Relaxed crystal structures

Ba4Y2Cu6NiO15 (Amm2), relaxed in r2SCAN:
{"group": "Amm2", "cell": {"a": 3.864, "b": 3.846, "c": 50.077}, "sites": [["Ba", "2a", 0, 0, 0], ["Ba", "2a", 0, 0, 0.0843], ["Ba", "2a", 0, 0, 0.2312], ["Ba", "2a", 0, 0, 0.8532], ["Y", "2a", 0, 0, 0.1579], ["Y", "2a", 0, 0, 0.9267], ["Cu", "2b", 0.5, 0, 0.3134], ["Cu", "2b", 0.5, 0, 0.4599], ["Cu", "2b", 0.5, 0, 0.5421], ["Cu", "2b", 0.5, 0, 0.6243], ["Cu", "2b", 0.5, 0, 0.6912], ["Cu", "2b", 0.5, 0, 0.773], ["Ni", "2b", 0.5, 0, 0.3904], ["O", "2a", 0, 0, 0.3975], ["O", "2a", 0, 0, 0.4541], ["O", "2a", 0, 0, 0.542], ["O", "2a", 0, 0, 0.63], ["O", "2a", 0, 0, 0.6869], ["O", "2b", 0.5, 0, 0.1293], ["O", "2b", 0.5, 0, 0.1861], ["O", "2b", 0.5, 0, 0.2756], ["O", "2b", 0.5, 0, 0.3511], ["O", "2b", 0.5, 0, 0.5051], ["O", "2b", 0.5, 0, 0.579], ["O", "2b", 0.5, 0, 0.7366], ["O", "2b", 0.5, 0, 0.8104], ["O", "2b", 0.5, 0, 0.8981], ["O", "2b", 0.5, 0, 0.9546]]}

CuNi2O4 (Fd-3m), relaxed in r2SCAN:
{"group": "Fd-3m", "origin": 2, "cell": {"a": 8.112}, "sites": [["Cu", "8a", 0.125, 0.125, 0.125], ["Ni", "16d", 0.5, 0.5, 0.5], ["O", "32e", 0.2624, 0.2624, 0.2624]]}

CuNi2O4 (C2/m), relaxed in r2SCAN:
{"group": "I2/m", "cell": {"a": 4.952, "b": 2.872, "c": 9.808, "beta": 103.77}, "sites": [["Cu", "2a", 0, 0, 0], ["Ni", "4i", 0.4946, 0, 0.2374], ["O", "4i", 0.8084, 0, 0.1507], ["O", "4i", 0.7597, 0, 0.6361]]}

CuNi2O4 (C2/m), relaxed in r2SCANh:
{"group": "I2/m", "cell": {"a": 5.098, "b": 2.786, "c": 9.82, "beta": 103.77}, "sites": [["Cu", "2a", 0, 0, 0], ["Ni", "4i", 0.4912, 0, 0.2354], ["O", "4i", 0.8275, 0, 0.1518], ["O", "4i", 0.7803, 0, 0.6348]]}
